Relaxed point defects in InAlN2 (Pna21)

Each is one defect in a periodic cell, named by the atoms that it adds and removes. Nearby atoms may have rearranged, and its site needn't be the most stable one. Unless it was free, the lattice is the bulk crystal's, which may come from another functional.

One Al vacancy (Al15In16N32, charge -3), loosely relaxed in r2SCAN+rVV10:
63
Lattice="-5.7022 -6.6326 5.3494 5.7022 -6.6326 5.3494 -5.7022 6.6326 5.3494" pbc="T T T"
N 0.577 -2.36 2.176
N -2.273 -0.987 2.171
Al -0.444 -0.834 2.71
N -3.171 -2.643 4.534
N -0.384 -0.702 4.597
N -3.201 -5.665 4.809
N 2.245 -5.637 4.843
N -0.536 -4.27 4.826
N -3.452 0.988 4.819
Al 0.434 -5.805 5.343
Al -2.364 -4.155 5.333
Al 3.255 -4.094 5.334
In -5.183 -2.569 5.319
In 0.503 -2.48 5.339
In -2.372 -0.823 5.325
Al -5.266 0.833 5.349
Al -2.412 2.488 5.343
In -5.187 4.198 5.341
N 0.323 -5.957 7.225
N -2.481 -3.967 7.221
N 3.148 -3.994 7.224
N -5.367 0.676 7.228
N -2.534 2.629 7.217
N -5.404 -5.971 7.403
N 0.594 -8.986 7.496
N -2.246 -7.63 7.513
N 0.604 -2.357 7.482
N -5.1 -2.341 7.504
N -7.956 -0.987 7.487
N -2.292 -0.965 7.474
In -3.42 -5.809 7.883
In -6.218 -4.172 7.923
Al -3.298 -9.116 8.024
Al 2.408 -9.131 8.005
Al -0.434 -7.487 8.027
In 2.333 -5.816 7.989
In -0.513 -4.13 8.039
Al -3.285 -2.478 8.035
Al -0.453 -0.859 8
Al -6.138 -0.848 8.017
In -3.373 0.825 8.026
In -6.25 2.483 8.003
N -0.393 -0.837 9.799
N -3.249 -9.216 9.897
N -0.307 -7.309 9.899
N -8.885 -2.642 9.896
N -3.182 -2.621 9.91
N -5.999 -0.702 9.891
N -0.727 -10.745 10.139
N -3.438 -5.653 10.144
N -6.308 -4.282 10.171
N -0.589 -4.307 10.205
In -2.321 -7.434 10.657
Al -5.269 -5.795 10.652
Al -2.422 -4.154 10.685
In -5.169 -2.515 10.674
In -8.029 -0.819 10.674
In -2.231 -0.755 10.685
N -5.375 -5.966 12.537
N -2.534 -4.017 12.563
Al -3.29 -9.111 13.37
In -6.224 -4.182 13.425
In -3.426 -5.829 13.454

One Al vacancy (Al15In16N32, charge -2, atomic moments summing to 0.7 μB), loosely relaxed in r2SCAN+rVV10:
63
Lattice="-5.7022 -6.6326 5.3494 5.7022 -6.6326 5.3494 -5.7022 6.6326 5.3494" pbc="T T T"
N 0.587 -2.346 2.172
N -2.272 -0.99 2.172
Al -0.445 -0.829 2.693
N -3.168 -2.644 4.536
N -0.361 -0.708 4.583
N -3.209 -5.655 4.802
N 2.241 -5.663 4.844
N -0.529 -4.266 4.825
N -3.451 0.978 4.827
Al 0.426 -5.81 5.344
Al -2.359 -4.157 5.334
In -5.143 -2.533 5.341
In 0.525 -2.485 5.333
In -2.35 -0.823 5.32
Al -2.424 2.486 5.349
In -5.185 4.205 5.337
Al 3.209 -4.14 5.368
Al -5.265 0.833 5.352
N 0.323 -5.96 7.228
N -2.48 -3.969 7.219
N 3.15 -4.005 7.237
N -5.371 0.678 7.229
N -2.536 2.621 7.226
N -5.421 -5.929 7.429
N 0.591 -8.989 7.509
N -2.249 -7.626 7.511
N 0.604 -2.352 7.481
N -5.1 -2.339 7.504
N -7.956 -0.992 7.489
N -2.286 -0.967 7.47
In -3.415 -5.803 7.877
Al -3.289 -9.115 8.02
Al 2.411 -9.135 8.008
Al -0.439 -7.484 8.028
In 2.326 -5.828 8.003
In -6.235 -4.134 7.989
In -0.511 -4.13 8.035
Al -3.28 -2.48 8.031
Al -0.451 -0.854 7.992
Al -6.141 -0.843 8.019
In -3.378 0.812 8.022
In -6.244 2.492 7.999
N -0.421 -0.823 9.799
N -3.196 -9.241 9.897
N -0.312 -7.325 9.907
N -8.889 -2.643 9.898
N -3.194 -2.635 9.905
N -6.006 -0.704 9.892
N -0.762 -10.692 10.087
N -3.434 -5.658 10.137
N -6.312 -4.281 10.206
N -0.585 -4.302 10.2
Al -5.258 -5.799 10.645
In -2.324 -7.427 10.668
Al -2.421 -4.159 10.681
In -5.173 -2.505 10.681
In -8.035 -0.818 10.672
In -2.269 -0.792 10.691
N -5.363 -5.972 12.532
N -2.53 -4.013 12.558
In -6.217 -4.186 13.33
Al -3.292 -9.111 13.372
In -3.408 -5.828 13.44

One In vacancy (Al16In15N32, charge -3), relaxed in r2SCAN+rVV10:
63
Lattice="-5.7022 -6.6326 5.3494 5.7022 -6.6326 5.3494 -5.7022 6.6326 5.3494" pbc="T T T"
N 0.595 -2.325 2.156
N -2.249 -0.972 2.162
Al -0.433 -0.81 2.665
N -0.3 -0.717 4.544
N -3.111 -2.633 4.569
N -0.573 -4.267 4.839
N -3.489 0.956 4.803
N -3.439 -5.682 4.863
N 2.262 -5.64 4.86
In -5.182 -2.504 5.186
Al -5.288 -5.78 5.344
Al 0.424 -5.817 5.339
Al -2.397 -4.165 5.348
Al 3.33 -4.153 5.34
In -2.309 -0.793 5.311
Al -2.436 2.456 5.328
In -5.207 4.165 5.326
In 0.528 -2.506 5.351
Al -5.28 0.838 5.356
N -5.385 -5.907 7.234
N 0.328 -5.921 7.235
N -2.508 -4.009 7.208
N 3.228 -3.98 7.225
N -5.346 0.701 7.221
N -2.555 2.627 7.214
N -5.092 -2.316 7.404
N -2.255 -7.614 7.51
N 0.589 -2.338 7.53
N -7.965 -0.982 7.499
N -2.248 -0.951 7.475
N 0.614 -8.941 7.782
Al -3.285 -9.116 8.02
Al 2.409 -9.115 8.03
Al -0.42 -7.464 8.031
In -3.377 -5.813 7.978
In 2.346 -5.795 7.977
Al -3.293 -2.475 8.015
Al -6.113 -0.832 8.028
Al -0.445 -0.819 8.044
In -3.364 0.82 8.036
In -6.219 2.492 8.013
In -0.549 -4.128 8.051
In -6.164 -4.039 8.155
N -3.05 -2.664 9.802
N -6.057 -0.569 9.825
N -3.183 -9.274 9.901
N -0.385 -7.266 9.922
N -8.919 -2.647 9.898
N -0.373 -0.664 9.92
N -0.597 -10.94 10.093
N -3.446 -5.666 10.163
N -6.398 -4.434 10.209
N -0.587 -4.291 10.218
In -2.347 -7.445 10.688
Al -5.271 -5.79 10.681
Al -2.458 -4.122 10.683
In -7.902 -0.9 10.669
In -2.456 -0.901 10.671
N -5.339 -5.975 12.569
N -2.512 -4.008 12.583
In -6.178 -4.068 13.15
Al -3.281 -9.118 13.373
In -3.362 -5.82 13.393

One In vacancy (Al16In15N32, charge -2, atomic moments summing to 0.7 μB), loosely relaxed in r2SCAN+rVV10:
63
Lattice="-5.7022 -6.6326 5.3494 5.7022 -6.6326 5.3494 -5.7022 6.6326 5.3494" pbc="T T T"
N 0.599 -2.324 2.158
N -2.246 -0.973 2.165
Al -0.429 -0.811 2.671
N -3.108 -2.637 4.576
N -0.309 -0.718 4.551
N 2.277 -5.645 4.849
N -0.577 -4.304 4.831
N -3.502 0.964 4.818
N -3.419 -5.698 4.86
In -5.182 -2.501 5.177
Al -5.276 -5.79 5.341
Al 3.336 -4.152 5.339
In 0.526 -2.512 5.342
In -2.317 -0.791 5.314
Al -2.434 2.456 5.329
In -5.195 4.161 5.333
Al 0.466 -5.802 5.364
Al -2.398 -4.168 5.356
Al -5.3 0.851 5.358
N -5.376 -5.918 7.226
N 0.338 -5.935 7.239
N -2.504 -4.008 7.222
N 3.221 -3.985 7.221
N -5.355 0.708 7.228
N -2.548 2.632 7.212
N -5.097 -2.33 7.403
N -2.252 -7.611 7.512
N 0.592 -2.343 7.52
N -7.964 -0.975 7.512
N -2.251 -0.956 7.486
N 0.613 -8.943 7.772
Al -3.281 -9.116 8.023
Al 2.407 -9.109 8.036
Al -0.421 -7.469 8.042
In -3.379 -5.816 7.988
In 2.353 -5.798 7.998
In -0.531 -4.135 8.038
Al -3.304 -2.47 7.99
Al -6.112 -0.846 7.978
Al -0.441 -0.824 8.033
In -3.359 0.828 8.022
In -6.225 2.509 8.004
In -6.176 -4.066 8.125
N -3.073 -2.629 9.814
N -6.048 -0.559 9.811
N -3.182 -9.275 9.903
N -0.394 -7.262 9.931
N -8.912 -2.647 9.896
N -0.362 -0.676 9.911
N -0.587 -10.947 10.102
N -3.456 -5.658 10.168
N -6.397 -4.427 10.183
N -0.616 -4.269 10.208
In -2.358 -7.443 10.69
Al -5.278 -5.788 10.683
Al -2.475 -4.127 10.697
In -7.933 -0.907 10.688
In -2.407 -0.864 10.689
N -5.347 -5.971 12.568
N -2.518 -4 12.585
In -6.181 -4.071 13.173
Al -3.281 -9.122 13.37
In -3.373 -5.812 13.383

One interstitial N atom (Al16In16N33, charge +1, atomic moments summing to 1.4 μB), loosely relaxed in r2SCAN+rVV10:
65
Lattice="-5.7022 -6.6326 5.3494 5.7022 -6.6326 5.3494 -5.7022 6.6326 5.3494" pbc="T T T"
N 0.633 -2.384 2.13
N -2.237 -0.991 2.16
Al -0.374 -0.866 2.614
N -3.193 -2.663 4.524
N -0.232 -0.706 4.486
N -3.415 -5.671 4.837
N -0.59 -4.296 4.844
N -3.449 0.965 4.805
N 2.251 -5.66 4.895
In -2.288 -0.807 4.978
Al -5.238 -5.822 5.329
In -5.18 -2.529 5.335
In 0.561 -2.523 5.326
Al -5.27 0.809 5.336
Al -2.395 2.444 5.344
In -5.145 4.086 5.318
Al 0.415 -5.817 5.371
Al -2.411 -4.151 5.358
Al 3.322 -4.166 5.357
N -1.723 -1.035 7.098
N -5.323 -5.987 7.192
N 0.299 -5.963 7.235
N -2.531 -3.995 7.237
N 3.225 -4.04 7.222
N -5.433 0.683 7.217
N -2.478 2.621 7.22
N 0.585 -8.995 7.515
N -2.236 -7.629 7.496
N -5.207 -2.431 7.512
N 0.711 -2.424 7.495
N -7.946 -1.002 7.506
N -2.815 -0.944 7.796
In 2.297 -5.812 7.938
Al -3.251 -9.117 8.013
Al 2.402 -9.141 7.986
Al -0.433 -7.491 8.036
In -3.341 -5.859 7.998
In -6.236 -4.243 8.025
In -0.525 -4.131 8.007
Al -6.143 -0.868 8.023
Al -0.094 -0.855 8.029
In -6.255 2.524 8.017
Al -3.489 -2.687 8.126
In -3.556 1.054 8.104
N -3.153 -9.302 9.884
N -0.321 -7.349 9.91
N -8.844 -2.661 9.908
N -6.017 -0.699 9.896
N -0.305 -0.721 9.872
N -3.224 -2.696 9.957
N -0.576 -10.966 10.168
N -3.399 -5.688 10.161
N -6.28 -4.351 10.197
N -0.582 -4.309 10.167
In -2.327 -0.854 10.63
In -2.315 -7.485 10.686
Al -5.205 -5.826 10.686
Al -2.393 -4.191 10.7
In -5.226 -2.524 10.714
In -8.015 -0.838 10.679
N -5.235 -5.939 12.568
N -2.502 -4.001 12.561
Al -3.202 -9.167 13.381
In -3.261 -5.808 13.373
In -6.189 -4.185 13.359

One interstitial N atom (Al16In16N33, charge +3), loosely relaxed in r2SCAN+rVV10:
65
Lattice="-5.7022 -6.6326 5.3494 5.7022 -6.6326 5.3494 -5.7022 6.6326 5.3494" pbc="T T T"
N 0.61 -2.297 2.135
N -2.261 -0.958 2.125
Al -0.428 -0.814 2.659
N -3.159 -2.605 4.538
N -0.352 -0.665 4.525
N -3.5 -5.58 4.744
N -0.597 -4.282 4.836
N -3.434 0.998 4.82
N 2.215 -5.645 4.895
Al 0.385 -5.808 5.225
Al -5.291 -5.798 5.309
Al -2.418 -4.131 5.319
Al 3.266 -4.131 5.324
In 0.51 -2.466 5.292
Al -2.404 2.52 5.345
In -5.199 4.141 5.322
In -5.115 -2.603 5.393
In -2.325 -0.815 5.358
Al -5.235 0.857 5.373
N -1.551 -6.606 6.905
N -0.219 -6.192 7.138
N -5.399 -5.918 7.199
N 3.14 -3.981 7.2
N -2.542 -3.922 7.198
N -5.336 0.728 7.236
N -2.502 2.681 7.218
N 0.675 -9.079 7.506
N -5.11 -2.346 7.511
N 0.567 -2.336 7.461
N -2.27 -0.924 7.522
N -1.976 -7.62 7.646
N -7.977 -0.948 7.551
Al -6.102 -0.819 7.948
Al -3.325 -9.14 8.023
Al 2.487 -9.131 8.016
In -6.262 -4.078 8.009
In -0.583 -4.038 8.008
Al -3.3 -2.416 8.032
Al -0.444 -0.819 8.011
In -3.364 0.857 8.031
In -6.194 2.517 8.01
In 2.544 -5.788 8.071
In -3.54 -5.551 8.072
Al -0.174 -7.709 8.314
N -6.012 -0.713 9.826
N -3.175 -9.22 9.877
N -8.917 -2.639 9.873
N -3.186 -2.626 9.892
N -0.338 -0.69 9.885
N -0.261 -7.366 10.069
N -0.578 -4.314 10.134
N -0.627 -10.93 10.177
N -3.44 -5.648 10.192
N -6.301 -4.276 10.166
In -8.093 -0.741 10.176
In -2.335 -0.813 10.649
In -2.319 -7.437 10.706
Al -5.296 -5.795 10.68
Al -2.389 -4.124 10.676
In -5.18 -2.499 10.671
N -5.386 -5.955 12.541
N -2.441 -3.969 12.539
In -3.406 -5.715 13.244
Al -3.338 -9.11 13.337
In -6.229 -4.184 13.365

One interstitial N atom (Al16In16N33, charge -1), loosely relaxed in r2SCAN+rVV10:
65
Lattice="-5.7022 -6.6326 5.3494 5.7022 -6.6326 5.3494 -5.7022 6.6326 5.3494" pbc="T T T"
N 0.586 -2.36 2.173
N -2.204 -1.04 2.166
Al -0.414 -0.853 2.689
N -3.205 -2.624 4.556
N -0.347 -0.678 4.566
N -3.466 -5.652 4.849
N 2.226 -5.607 4.778
N -0.614 -4.259 4.77
N -3.457 0.987 4.876
In -5.208 -2.482 5.299
In 0.494 -2.508 5.336
Al -5.299 0.853 5.333
Al -5.285 -5.796 5.379
Al 0.385 -5.808 5.367
Al -2.421 -4.142 5.361
Al 3.258 -4.148 5.361
In -2.339 -0.834 5.353
Al -2.428 2.502 5.366
In -5.187 4.179 5.363
N 0.884 -6.548 7.06
N -0.463 -5.756 7.105
N 3.19 -3.981 7.244
N -2.628 -3.939 7.226
N -5.42 0.685 7.202
N -2.551 2.6 7.235
N -5.359 -5.956 7.254
N -2.319 -7.713 7.528
N -5.159 -2.305 7.477
N 0.58 -2.302 7.516
N -2.286 -0.973 7.523
N 0.522 -9.114 7.581
Al -3.321 -9.172 8.048
Al 2.373 -9.125 8.029
Al -0.458 -7.491 7.993
In -3.312 -5.836 7.982
In -6.192 -4.118 8.013
Al -3.365 -2.446 8.037
Al -6.193 -0.823 8.005
Al -0.465 -0.816 8.037
In -3.436 0.812 7.994
In -6.269 2.505 7.98
In 2.493 -5.819 8.094
In -0.642 -3.969 8.082
N -3.207 -9.263 9.93
N -0.358 -7.288 9.876
N -8.907 -2.62 9.91
N -3.238 -2.602 9.919
N -6.078 -0.687 9.86
N -0.376 -0.664 9.916
N -0.62 -10.931 10.227
N -3.461 -5.639 10.165
N -6.314 -4.279 10.187
N -0.623 -4.242 10.232
In -2.353 -7.436 10.664
Al -5.28 -5.787 10.693
Al -2.463 -4.125 10.709
In -8.026 -0.798 10.728
In -2.403 -0.769 10.711
In -5.223 -2.453 10.756
N -5.388 -5.971 12.569
N -2.566 -4.011 12.577
N -2.301 -7.599 12.838
Al -3.304 -9.105 13.383
In -3.404 -5.814 13.372
In -6.281 -4.21 13.396

One interstitial N atom (Al16In16N33, charge -3), loosely relaxed in r2SCAN+rVV10:
65
Lattice="-5.7022 -6.6326 5.3494 5.7022 -6.6326 5.3494 -5.7022 6.6326 5.3494" pbc="T T T"
N 0.622 -2.358 2.093
N -2.162 -1.04 2.17
Al -0.359 -0.852 2.651
N -3.153 -2.695 4.541
N -0.336 -0.672 4.534
N -3.577 -5.644 4.677
N -0.54 -4.185 4.69
N 2.175 -5.658 4.884
N -3.4 0.957 4.903
Al -5.302 -5.8 5.306
In -5.144 -2.521 5.303
Al -5.256 0.832 5.308
In -5.191 4.13 5.264
Al -2.345 -4.312 5.449
Al 3.24 -4.182 5.395
In 0.491 -2.489 5.359
In -2.331 -0.89 5.375
Al -2.407 2.478 5.376
Al 0.211 -5.803 5.497
N -1.518 -5.752 6.412
N -5.315 -5.952 7.201
N -5.406 0.705 7.182
N -2.529 2.569 7.246
N 3.268 -3.981 7.265
N -2.666 -3.721 7.254
N 0.685 -6.009 7.369
N 0.609 -8.986 7.513
N 0.57 -2.355 7.543
N -5.159 -2.271 7.464
N -2.289 -0.878 7.545
N -2.249 -7.85 7.717
In -3.208 -5.807 7.862
In -0.597 -4.251 7.89
In -6.253 2.528 7.947
Al 2.436 -9.135 8.021
Al -0.429 -7.408 7.978
In -6.12 -4.114 7.993
Al -6.194 -0.805 7.978
Al -0.466 -0.827 8.026
Al -3.32 -9.23 8.083
In 2.548 -5.825 8.108
Al -3.367 -2.327 8.076
In -3.46 0.841 8.076
N -6.011 -0.72 9.818
N -0.307 -7.325 9.896
N -8.869 -2.632 9.905
N -3.222 -2.586 9.932
N -0.398 -0.689 9.902
N -3.242 -9.325 9.967
N -3.444 -5.651 10.112
N -0.603 -4.303 10.127
N -0.649 -10.925 10.184
N -6.292 -4.286 10.173
In -2.331 -7.476 10.56
Al -2.43 -4.14 10.63
Al -5.259 -5.795 10.657
In -5.214 -2.467 10.698
In -2.389 -0.782 10.725
In -8.032 -0.782 10.76
N -5.404 -5.96 12.528
N -2.539 -4.001 12.504
N -2.297 -7.605 12.779
In -3.393 -5.814 13.288
Al -3.28 -9.116 13.367
In -6.236 -4.132 13.359

One interstitial N atom (Al16In16N33, charge +2, atomic moments summing to 0.7 μB), loosely relaxed in r2SCAN+rVV10:
65
Lattice="-5.7022 -6.6326 5.3494 5.7022 -6.6326 5.3494 -5.7022 6.6326 5.3494" pbc="T T T"
N 0.635 -2.381 2.137
N -2.239 -0.992 2.191
Al -0.364 -0.867 2.618
N -3.202 -2.678 4.523
N -0.247 -0.706 4.507
N -3.421 -5.674 4.83
N -0.59 -4.297 4.835
N -3.44 0.965 4.805
N 2.256 -5.665 4.901
In -2.31 -0.815 4.859
Al -5.238 -5.811 5.336
In -5.192 -2.525 5.326
In 0.555 -2.53 5.326
Al -5.26 0.805 5.333
Al -2.391 2.45 5.342
In -5.139 4.09 5.327
Al 0.407 -5.818 5.369
Al -2.41 -4.164 5.352
Al 3.322 -4.153 5.357
N -1.735 -1.12 7.137
N -5.331 -5.982 7.2
N 0.299 -5.959 7.231
N -2.531 -4.017 7.232
N 3.209 -4.027 7.219
N -5.385 0.665 7.22
N -2.475 2.624 7.221
N 0.592 -8.993 7.502
N -2.23 -7.631 7.491
N -5.212 -2.431 7.505
N 0.683 -2.409 7.504
N -7.943 -0.994 7.504
N -2.744 -1.001 7.798
In 2.284 -5.791 7.931
Al 2.395 -9.155 7.982
Al -3.247 -9.107 8.015
Al -0.429 -7.489 8.031
In -3.344 -5.879 7.996
In -6.255 -4.243 8.025
In -0.531 -4.142 8.019
Al -6.142 -0.87 8.029
In -6.249 2.522 8.011
Al -3.534 -2.769 8.115
Al -0.034 -0.823 8.068
In -3.553 1.097 8.141
N -3.161 -9.293 9.887
N -0.321 -7.344 9.905
N -8.848 -2.66 9.905
N -3.206 -2.669 9.924
N -6.022 -0.699 9.897
N -0.308 -0.713 9.884
N -0.579 -10.959 10.174
N -3.409 -5.68 10.159
N -6.277 -4.336 10.193
N -0.575 -4.309 10.179
In -2.315 -7.478 10.682
Al -5.213 -5.814 10.686
Al -2.387 -4.19 10.687
In -5.225 -2.512 10.705
In -8.019 -0.836 10.674
In -2.315 -0.841 10.67
N -2.497 -4.003 12.549
N -5.253 -5.928 12.567
Al -3.21 -9.154 13.382
In -3.262 -5.801 13.369
In -6.187 -4.167 13.367

One interstitial N atom (Al16In16N33, charge -2, atomic moments summing to 0.8 μB), relaxed in r2SCAN+rVV10:
65
Lattice="-5.7022 -6.6326 5.3494 5.7022 -6.6326 5.3494 -5.7022 6.6326 5.3494" pbc="T T T"
N 0.62 -2.36 2.113
N -2.172 -1.032 2.161
Al -0.372 -0.851 2.652
N -3.169 -2.675 4.538
N -0.338 -0.681 4.533
N -3.579 -5.64 4.676
N -0.574 -4.217 4.765
N 2.171 -5.647 4.875
N -3.407 0.956 4.898
Al -5.309 -5.804 5.307
In -5.157 -2.524 5.314
In 0.504 -2.49 5.348
Al -5.257 0.829 5.324
In -5.203 4.124 5.281
Al -2.413 -4.266 5.405
Al 3.242 -4.168 5.374
In -2.33 -0.878 5.373
Al -2.408 2.477 5.369
Al 0.246 -5.822 5.498
N -1.555 -5.773 6.458
N -5.32 -5.952 7.202
N 3.252 -3.98 7.247
N -2.619 -3.743 7.233
N -5.4 0.703 7.201
N -2.517 2.591 7.239
N 0.658 -6.016 7.369
N 0.619 -9.005 7.514
N 0.574 -2.357 7.527
N -5.141 -2.284 7.477
N -2.283 -0.882 7.542
N -2.211 -7.79 7.61
In -3.253 -5.779 7.899
In -0.563 -4.238 7.922
Al -3.297 -9.188 8.042
Al 2.441 -9.133 8.016
Al -0.385 -7.449 8.014
In -6.144 -4.113 7.99
Al -6.179 -0.812 7.993
Al -0.46 -0.833 8.023
In -6.243 2.514 7.988
In 2.538 -5.822 8.101
Al -3.343 -2.343 8.067
In -3.438 0.85 8.062
N -6.033 -0.722 9.847
N -3.22 -9.293 9.926
N -0.316 -7.331 9.911
N -8.89 -2.646 9.898
N -3.217 -2.595 9.925
N -0.392 -0.695 9.901
N -3.443 -5.651 10.124
N -0.603 -4.31 10.134
N -0.646 -10.928 10.18
N -6.295 -4.29 10.165
In -2.329 -7.464 10.608
Al -2.423 -4.137 10.645
Al -5.267 -5.799 10.656
In -5.211 -2.482 10.696
In -8.068 -0.787 10.675
In -2.388 -0.78 10.712
N -5.399 -5.965 12.526
N -2.517 -4.001 12.52
N -2.29 -7.606 12.806
In -3.395 -5.808 13.277
Al -3.288 -9.122 13.364
In -6.228 -4.146 13.358

One interstitial Al atom (Al17In16N32, charge +3), loosely relaxed in r2SCAN+rVV10:
65
Lattice="-5.7022 -6.6326 5.3494 5.7022 -6.6326 5.3494 -5.7022 6.6326 5.3494" pbc="T T T"
N 0.587 -2.325 2.216
Al -0.494 -0.831 2.681
N -3.252 -2.527 4.516
N -3.303 3.842 4.468
N -0.338 -0.68 4.554
N 2.331 -5.659 4.768
N -3.467 0.945 4.802
N -3.309 -5.683 4.944
N -0.647 -4.373 4.897
Al 0.574 -5.812 5.239
Al -2.487 -3.985 5.195
Al 3.33 -4.147 5.298
In -5.224 -2.478 5.348
In 0.534 -2.503 5.281
In -2.322 -0.792 5.34
Al -2.427 2.432 5.326
Al -5.228 -5.803 5.373
Al -5.266 0.818 5.362
In -5.21 4.141 5.421
Al -1.615 -5.764 6.503
N -5.431 -5.947 7.233
N 0.182 -5.908 7.163
N -2.431 -4.158 7.192
N 3.146 -4.022 7.165
N -5.341 0.671 7.239
N -2.509 2.683 7.191
N -2.234 -7.416 7.356
N 0.601 -2.296 7.435
N 0.586 -8.971 7.481
N 3.407 -7.59 7.46
N -5.083 -2.378 7.515
N -2.234 -1.018 7.505
N -7.944 -0.996 7.596
In -3.322 0.823 7.95
Al -3.269 -9.062 7.986
Al 2.395 -9.083 7.989
In 2.315 -5.815 7.98
In -6.287 -4.125 7.995
Al -3.261 -2.527 8.006
Al -6.085 -0.848 8.023
Al -0.417 -0.817 8.022
In -6.206 2.47 8.003
Al -0.407 -7.518 8.063
In -3.611 -5.814 8.226
In -0.424 -3.972 8.172
N -3.144 -9.235 9.863
N -0.369 -7.308 9.908
N -3.154 -2.672 9.88
N -6.024 -0.687 9.925
N -0.27 -0.69 9.901
N -0.543 -10.93 10.178
N -6.309 -4.297 10.169
N -3.462 -5.664 10.305
N -0.595 -4.296 10.254
In -8.086 -1.063 10.359
In -2.288 -0.834 10.633
In -5.151 -2.531 10.666
In -2.33 -7.459 10.753
Al -5.306 -5.8 10.751
Al -2.413 -4.152 10.752
N -5.369 -5.924 12.618
N -2.507 -3.99 12.628
Al -3.319 -9.156 13.3
In -3.373 -5.799 13.361
In -6.225 -4.12 13.363

One interstitial In atom (Al16In17N32, charge +3), loosely relaxed in r2SCAN+rVV10:
65
Lattice="-5.7022 -6.6326 5.3494 5.7022 -6.6326 5.3494 -5.7022 6.6326 5.3494" pbc="T T T"
N 0.599 -2.322 2.202
Al -0.463 -0.823 2.663
N -3.344 3.768 4.397
N -3.222 -2.526 4.523
N -0.335 -0.647 4.535
N 2.358 -5.677 4.754
N -3.373 -5.648 4.796
N -3.445 0.949 4.847
N -0.602 -4.323 4.87
Al -2.451 -3.973 5.228
Al 0.623 -5.76 5.271
Al 3.339 -4.172 5.302
In 0.513 -2.465 5.275
Al -2.42 2.449 5.343
Al -5.238 -5.801 5.351
In -5.178 -2.512 5.387
In -2.31 -0.793 5.358
Al -5.248 0.839 5.387
In -5.211 4.115 5.41
In -1.684 -6.071 6.358
N -5.384 -5.935 7.224
N 0.315 -5.944 7.22
N -2.495 -4.093 7.203
N 3.181 -4.076 7.157
N -2.516 2.687 7.202
N -5.338 0.707 7.257
N 0.564 -2.315 7.423
N 0.602 -8.968 7.512
N 3.441 -7.591 7.467
N -5.094 -2.357 7.546
N -2.244 -1.015 7.517
N -7.971 -1.011 7.581
N -2.245 -7.511 7.762
In -3.31 0.826 7.944
Al -3.281 -9.087 8.035
Al 2.418 -9.067 8.002
In 2.365 -5.834 8.037
In -6.267 -4.123 8.004
Al -3.278 -2.504 8.034
Al -6.069 -0.819 7.988
Al -0.433 -0.832 8.033
In -6.194 2.499 8.018
In -0.463 -4.032 8.113
Al -0.352 -7.524 8.183
In -3.604 -5.765 8.303
In -8.218 -1.043 9.832
N -3.177 -9.282 9.915
N -3.19 -2.651 9.904
N -0.265 -0.704 9.906
N -6.07 -0.633 9.934
N -0.304 -7.328 10.014
N -0.542 -10.925 10.182
N -6.309 -4.263 10.173
N -0.605 -4.308 10.221
N -3.468 -5.648 10.394
In -2.319 -7.477 10.667
Al -2.403 -4.117 10.749
In -5.189 -2.488 10.7
In -2.282 -0.84 10.651
Al -5.337 -5.777 10.754
N -5.436 -5.923 12.61
N -2.472 -3.943 12.614
Al -3.365 -9.245 13.2
In -3.42 -5.724 13.181
In -6.242 -4.098 13.375

One interstitial In atom (Al16In17N32, charge +1), loosely relaxed in r2SCAN+rVV10:
65
Lattice="-5.7022 -6.6326 5.3494 5.7022 -6.6326 5.3494 -5.7022 6.6326 5.3494" pbc="T T T"
N 0.608 -2.326 2.201
Al -0.484 -0.728 2.531
N -0.402 -0.487 4.358
In 0.606 -2.452 4.524
N -0.682 -4.447 4.605
N -3.21 -2.619 4.565
N -3.501 -5.68 4.816
N -3.476 1.032 4.792
N 2.235 -5.617 4.853
Al -2.457 -4.214 5.222
In -2.356 -0.727 5.198
In -5.163 4.177 5.248
Al 0.405 -5.795 5.302
In -5.198 -2.483 5.343
Al -5.286 -5.714 5.393
Al 3.288 -4.122 5.353
Al -5.234 0.768 5.42
Al -2.387 2.48 5.366
In -0.784 -2.558 6.563
N 0.334 -5.984 7.202
N -5.334 -5.848 7.224
N -2.422 -3.985 7.209
N 3.16 -3.954 7.234
N -5.306 0.58 7.249
N -2.485 2.576 7.22
N 0.579 -8.993 7.525
N -2.232 -7.56 7.469
N 3.393 -7.609 7.489
N -5.112 -2.369 7.511
N -7.975 -0.999 7.535
N -2.218 -1.003 7.542
In -6.283 2.391 7.801
Al -3.169 -9.111 7.891
Al 2.386 -9.112 8.04
Al -0.431 -7.502 8.019
In -3.384 -5.825 8.023
In 2.333 -5.786 7.956
In -3.359 0.82 8.049
In -6.249 -4.119 8.059
Al -3.329 -2.498 8.053
Al -6.134 -0.88 8.054
N 0.507 -2.424 8.247
Al -0.431 -0.71 8.303
In -0.509 -4.48 8.385
N -3.027 -9.252 9.773
N -0.335 -7.298 9.891
N -3.198 -2.668 9.904
N -5.999 -0.727 9.913
N -8.793 -2.603 10.014
N -0.434 -0.58 10.12
N -0.602 -10.884 10.19
N -3.45 -5.682 10.193
N -6.283 -4.284 10.219
N -0.626 -4.349 10.46
In -2.323 -7.463 10.713
Al -5.281 -5.802 10.698
In -5.198 -2.515 10.716
In -7.989 -0.764 10.67
In -2.443 -0.825 10.699
Al -2.488 -4.165 10.754
N -5.382 -6.001 12.6
N -2.612 -4.006 12.597
In -3.386 -5.842 13.358
In -6.208 -4.149 13.379
Al -3.297 -9.126 13.492
